Relaxed surfaces of La5Si4 (P41212)

Miller indices refer to the conventional cell with roughly a = 7.9 Å, c = 15.4 Å. A slab's termination, or an adsorbate's site, needn't be the most stable one. Unless it was free, the lattice is the bulk crystal's, which may come from another functional.

A (114) slab (80 La and 64 Si atoms), relaxed in PBEsol with the first 56 atoms held:
144
Lattice="11.2447 0 0 0 27.2048 0 0 0 28.2945" pbc="T T F"
La 6.222 12.504 12.09
La 10.645 19.33 12.125
Si 1.188 7.324 12.229
La 0.814 12.352 12.246
La 0 15.777 12.203
La 4.808 19.129 12.21
La 2.059 0.686 12.267
La 9.056 7.38 12.34
Si 3.546 3.494 12.403
Si 5.771 7.413 12.393
Si 0.149 9.473 12.738
Si 9.169 13.392 12.728
La 3.433 9.506 12.791
La 5.622 1.109 12.928
La 6.436 4.534 12.885
Si 6.81 9.562 12.902
La 7.681 16.2 12.864
La 10.431 24.962 12.921
La 0.6 4.382 13.041
La 5.022 24.761 13.006
Si 3.566 12.637 13.467
La 9.186 1.569 13.564
Si 5.474 21.828 13.587
La 2.189 21.865 13.637
Si 7.679 25.993 13.634
Si 10.057 21.948 13.73
La 3.456 6.119 14.147
La 7.789 19.722 14.147
Si 2.076 25.03 14.065
Si 2.076 14.413 14.229
Si 10.057 17.495 14.565
La 9.186 10.669 14.73
Si 7.679 13.45 14.661
La 2.189 17.578 14.657
Si 5.474 17.615 14.707
Si 3.566 26.806 14.828
La 0.6 7.856 15.253
La 5.022 14.682 15.289
Si 6.81 2.677 15.392
La 6.436 7.704 15.409
La 5.622 11.129 15.366
La 10.431 14.481 15.374
La 7.681 23.243 15.431
La 3.433 2.732 15.504
Si 0.149 2.765 15.557
Si 9.169 26.051 15.566
Si 5.771 4.826 15.901
Si 3.546 8.744 15.892
La 9.056 4.859 15.954
La 2.059 11.552 16.028
La 0.814 27.091 16.049
Si 1.188 4.914 16.066
La 4.808 20.314 16.085
La 0 23.666 16.092
La 10.645 20.113 16.169
La 6.222 26.939 16.205
La 7.815 1.515 7.83
Si 2.223 23.571 8.252
Si 10.12 26.887 8.33
La 2.18 26.665 8.353
Si 5.431 27.066 8.468
Si 7.746 22.548 8.652
La 9.32 20.047 8.783
La 10.454 23.911 8.825
La 5.14 24.076 8.827
La 5.676 20.439 8.874
La 0.805 17.118 8.954
La 6.348 17.088 9.027
Si 6.784 12.168 9.187
Si 0.321 12.18 9.26
La 3.527 12.265 9.27
La 7.514 5.279 9.459
Si 9.122 7.813 9.462
Si 3.582 18.164 9.647
La 4.766 2.498 9.701
La 11.169 5.662 9.686
Si 3.51 9.233 9.737
La 0.651 9.264 9.69
La 9.123 14.175 9.678
La 10.665 2.247 9.801
La 6.37 9.234 9.815
Si 1.218 14.276 9.841
Si 5.948 14.309 9.759
La 2.072 20.902 9.806
Si 9.205 17.267 10.21
Si 11.149 26.5 10.442
Si 2.044 3.475 10.519
La 9.15 10.736 10.533
La 7.811 26.457 10.47
La 3.547 6.289 10.583
Si 4.353 26.614 10.568
Si 7.71 2.417 10.788
Si 7.628 19.011 11.022
La 2.15 24.333 11.069
Si 4.52 22.123 11.324
Si 11.002 22.268 11.44
La 3.554 15.387 11.515
Si 2.036 18.101 11.492
La 7.787 22.229 11.578
Si 9.212 4.208 11.658
Si 9.219 8.002 16.616
La 3.596 24.054 16.646
La 7.779 17.153 16.71
Si 2.05 21.335 16.763
Si 10.991 17.192 16.875
Si 4.506 17.308 16.967
La 2.111 15.103 17.208
Si 7.63 20.355 17.216
Si 7.704 9.744 17.417
La 3.568 6.042 17.711
Si 4.328 12.815 17.69
La 9.128 1.465 17.772
Si 2.007 8.862 17.781
Si 11.108 12.87 17.788
Si 9.202 22.155 18.006
La 7.791 12.751 18.091
La 6.352 3.058 18.467
La 11.222 6.552 18.503
La 2.086 18.543 18.485
Si 1.306 25.102 18.54
La 0.623 2.972 18.6
Si 3.478 3.169 18.573
La 4.791 9.778 18.612
La 10.548 9.972 18.646
Si 3.589 21.452 18.649
La 9.082 25.262 18.6
Si 5.785 25.168 18.699
Si 9.123 4.421 18.83
La 7.568 6.946 18.841
La 3.499 0.156 18.867
Si 0.292 0.02 19.016
Si 6.739 0.11 19.123
La 6.477 22.323 19.174
La 0.633 22.156 19.303
La 5.666 19.014 19.398
La 9.368 19.344 19.436
La 5.123 15.374 19.453
La 10.426 15.514 19.469
Si 7.728 16.916 19.656
Si 5.243 12.408 19.837
La 2.148 12.716 19.93
Si 10.261 12.588 19.972
Si 2.197 15.882 19.999
La 3.48 23.959 20.233

A (103) slab (60 La and 48 Si atoms), relaxed in PBEsol:
108
Lattice="7.9512 0 0 0 28.343 0 0 0 28.3753" pbc="T T F"
La 5.082 22.053 8.092
La 6.133 5.888 8.229
La 3.889 16.513 8.173
Si 5.505 19.026 8.198
La 2.447 19.619 8.486
Si 1.393 11.011 8.602
La 3.008 8.602 8.672
La 0.89 22.843 8.787
Si 5.628 3.085 9.053
Si 0.865 6.589 9.063
Si 6.381 24.583 9.082
Si 5.831 14.855 9.244
La 3.94 0.61 9.269
Si 7.335 20.22 9.278
La 7.774 17.093 9.391
La 3.9 12.563 9.538
Si 6.027 26.881 9.631
La 7.146 9.168 9.763
La 3.064 4.528 10.113
La 7.865 1.048 10.281
La 7.879 13.044 10.275
Si 2.263 15.055 10.396
Si 3.275 21.763 10.515
Si 2.583 17.417 10.744
La 3.822 24.944 10.721
Si 4.739 7.086 10.759
Si 1.802 10.523 10.887
La 7.037 4.994 11.011
La 4.953 19.204 11.111
Si 5.287 2.424 11.303
La 6.425 22.445 11.434
La 0.094 25.581 11.5
Si 2.361 27.643 11.497
Si 1.533 22.957 11.741
La 1.655 7.477 11.846
La 0.976 19.874 11.936
La 5.001 15.464 12.07
Si 5.562 12.323 12.237
Si 6.46 7.682 12.414
La 5.443 27.912 12.441
La 4.204 9.7 12.545
Si 1.377 4.493 12.812
La 2.449 12.944 12.89
La 2.907 1.912 12.999
La 1.045 16.086 13.048
Si 0.552 28.202 13.062
Si 6.679 17.932 13.259
Si 5.615 24.823 13.272
Si 7.344 13.487 13.385
La 7.914 10.358 13.455
La 3.829 22.236 13.632
La 4.114 5.782 13.747
Si 6.314 20.301 13.672
La 6.932 2.497 14.005
La 2.956 26.143 14.37
La 0.138 22.858 14.628
La 7.805 6.403 14.744
Si 2.338 8.339 14.704
La 3.939 18.282 14.92
Si 3.369 15.153 14.991
Si 1.64 3.816 15.103
Si 2.703 10.708 15.116
Si 4.527 0.438 15.313
La 5.021 12.554 15.328
La 6.883 26.727 15.376
La 6.425 15.696 15.485
Si 5.352 24.146 15.563
La 0.229 18.94 15.831
La 1.467 0.728 15.935
Si 2.485 20.958 15.961
Si 1.586 16.317 16.138
La 1.025 13.176 16.306
La 4.952 8.766 16.439
La 5.63 21.163 16.529
Si 5.509 5.683 16.634
Si 6.336 0.997 16.878
La 4.07 3.059 16.876
La 2.449 6.195 16.941
Si 1.311 26.215 17.072
La 0.977 9.436 17.264
La 3.061 23.646 17.364
Si 5.777 18.117 17.489
Si 6.558 11.223 17.632
Si 0.763 21.554 17.616
La 7.797 3.695 17.655
Si 7.25 6.877 17.861
Si 6.239 13.585 17.98
La 3.904 15.596 18.1
La 3.889 27.592 18.094
La 7.039 24.112 18.263
La 3.17 19.472 18.613
Si 2.052 1.759 18.744
La 7.876 16.077 18.837
La 3.798 11.547 18.984
Si 3.359 8.42 19.097
Si 1.856 13.785 19.132
La 7.916 28.03 19.106
Si 2.405 4.056 19.294
Si 4.841 22.051 19.312
Si 1.652 25.555 19.323
La 4.865 5.797 19.588
La 6.984 20.038 19.703
Si 5.369 17.629 19.773
La 6.423 9.021 19.889
La 2.158 22.752 20.146
Si 1.529 9.614 20.177
La 7.864 12.126 20.202
La 1.106 6.587 20.283

A (115) slab (80 La and 64 Si atoms), relaxed in PBEsol with the first 64 atoms held:
144
Lattice="11.2447 0 0 5.6224 32.0094 0 0 0 26.1476" pbc="T T F"
La 5.022 5.68 11.248
La 10.431 5.889 11.184
Si 3.546 11.649 11.235
Si 12.433 15.478 11.441
Si 7.698 27.272 11.443
Si 5.474 2.704 11.537
La 5.622 9.223 11.522
La 2.189 2.736 11.591
Si 5.771 15.549 11.613
La 9.056 15.521 11.557
La 14.808 23.497 11.572
Si 10.057 2.81 11.691
La 6.436 12.636 11.818
La 6.222 20.646 11.814
Si 13.301 26.27 11.777
La 7.789 0.553 11.886
Si 7.679 6.845 11.995
La 11.845 12.469 11.958
La 12.059 20.479 11.954
Si 15.679 30.305 12.082
La 9.186 9.618 12.201
La 3.433 17.593 12.216
Si 11.394 17.566 12.16
La 7.811 30.379 12.182
Si 11.096 30.411 12.236
Si 2.076 5.843 12.329
Si 6.81 17.637 12.332
La 11.245 23.892 12.25
Si 9.169 21.466 12.537
La 10.645 27.434 12.524
La 4.808 27.226 12.589
La 7.681 24.247 12.95
La 3.456 14.089 13.231
Si 14.811 20.642 13.198
Si 3.566 7.535 13.264
La 7.681 3.93 13.511
La 10.645 0.743 13.937
La 4.808 0.951 13.873
Si 9.169 6.711 13.924
Si 6.81 10.54 14.129
Si 13.321 22.334 14.132
La 11.245 4.286 14.211
La 3.433 10.584 14.246
Si 5.474 29.776 14.226
Si 11.394 10.611 14.302
La 9.186 18.559 14.261
La 13.434 29.808 14.28
Si 10.057 29.882 14.38
La 12.059 7.698 14.507
La 11.845 15.708 14.503
Si 7.679 21.333 14.466
La 6.222 7.531 14.647
La 6.436 15.541 14.643
La 7.789 27.624 14.575
Si 2.056 1.907 14.684
Si 5.771 12.628 14.848
Si 10.057 25.367 14.771
La 3.564 4.681 14.89
La 9.056 12.656 14.904
La 5.622 18.954 14.939
La 13.434 25.441 14.871
Si 5.474 25.473 14.924
Si 7.698 0.905 15.018
Si 12.433 12.7 15.021
La 14.729 24 8.071
Si 14.727 30.553 8.215
La 10.558 10.797 8.421
La 4.693 10.746 8.526
La 7.482 13.754 8.527
Si 9.102 16.235 8.739
La 11.207 14.103 8.798
Si 7.709 0.185 8.935
Si 6.721 20.534 8.861
Si 11.523 20.62 8.979
La 2.216 5.515 9.077
La 7.704 7.836 9.077
Si 3.47 17.463 9.133
La 11.854 17.652 9.111
La 14.728 20.472 9.123
Si 4.393 7.85 9.173
La 6.348 17.559 9.232
La 11.899 25.679 9.172
La 9.333 28.403 9.221
La 6.481 25.503 9.339
La 5.577 28.781 9.251
Si 7.77 30.861 9.287
Si 13.251 11.803 9.363
La 7.839 3.168 9.527
Si 4.393 3.329 9.509
Si 5.784 22.628 9.479
Si 11.081 3.484 9.614
Si 10.608 8.256 9.575
Si 7.655 10.812 9.601
La 9.082 22.53 9.597
Si 12.524 22.69 9.648
La 4.749 0.315 9.673
La 10.864 0.451 9.666
La 3.556 14.528 9.72
Si 14.854 26.292 9.933
La 9.113 19.075 10.079
La 13.278 29.156 10.407
Si 9.238 25.544 10.49
Si 9.216 12.468 10.554
La 2.047 8.903 10.862
La 10.436 22.305 15.244
La 5.013 22.446 15.237
Si 3.566 16.531 15.275
La 13.292 19.275 15.606
Si 9.215 15.693 15.917
Si 9.221 2.623 16.043
La 7.68 30.971 16.076
La 9.157 9.091 16.399
Si 3.591 1.677 16.509
Si 1.213 5.563 16.696
La 3.553 13.722 16.716
Si 5.951 5.513 16.801
La 9.127 5.686 16.842
Si 11.111 24.72 16.837
La 10.797 27.718 16.771
La 16.071 27.858 16.795
Si 7.648 17.347 16.868
Si 10.607 19.924 16.86
Si 4.437 24.833 16.966
La 7.822 25.087 16.97
La 11.3 31.351 16.99
Si 13.238 16.362 17.112
La 6.367 2.677 17.214
La 6.251 10.621 17.158
Si 13.388 29.24 17.158
La 14.956 31.738 17.217
La 0.824 2.652 17.314
La 3.526 7.426 17.335
La 12.053 10.568 17.279
Si 4.393 20.309 17.311
La 7.708 20.334 17.38
La 13.473 22.671 17.387
Si 7.848 28.176 17.417
Si 11.661 7.627 17.533
Si 6.717 7.634 17.583
Si 9.123 11.815 17.698
La 11.202 14.031 17.682
La 7.503 14.349 17.933
La 4.69 17.403 17.956
La 10.549 17.387 18.043
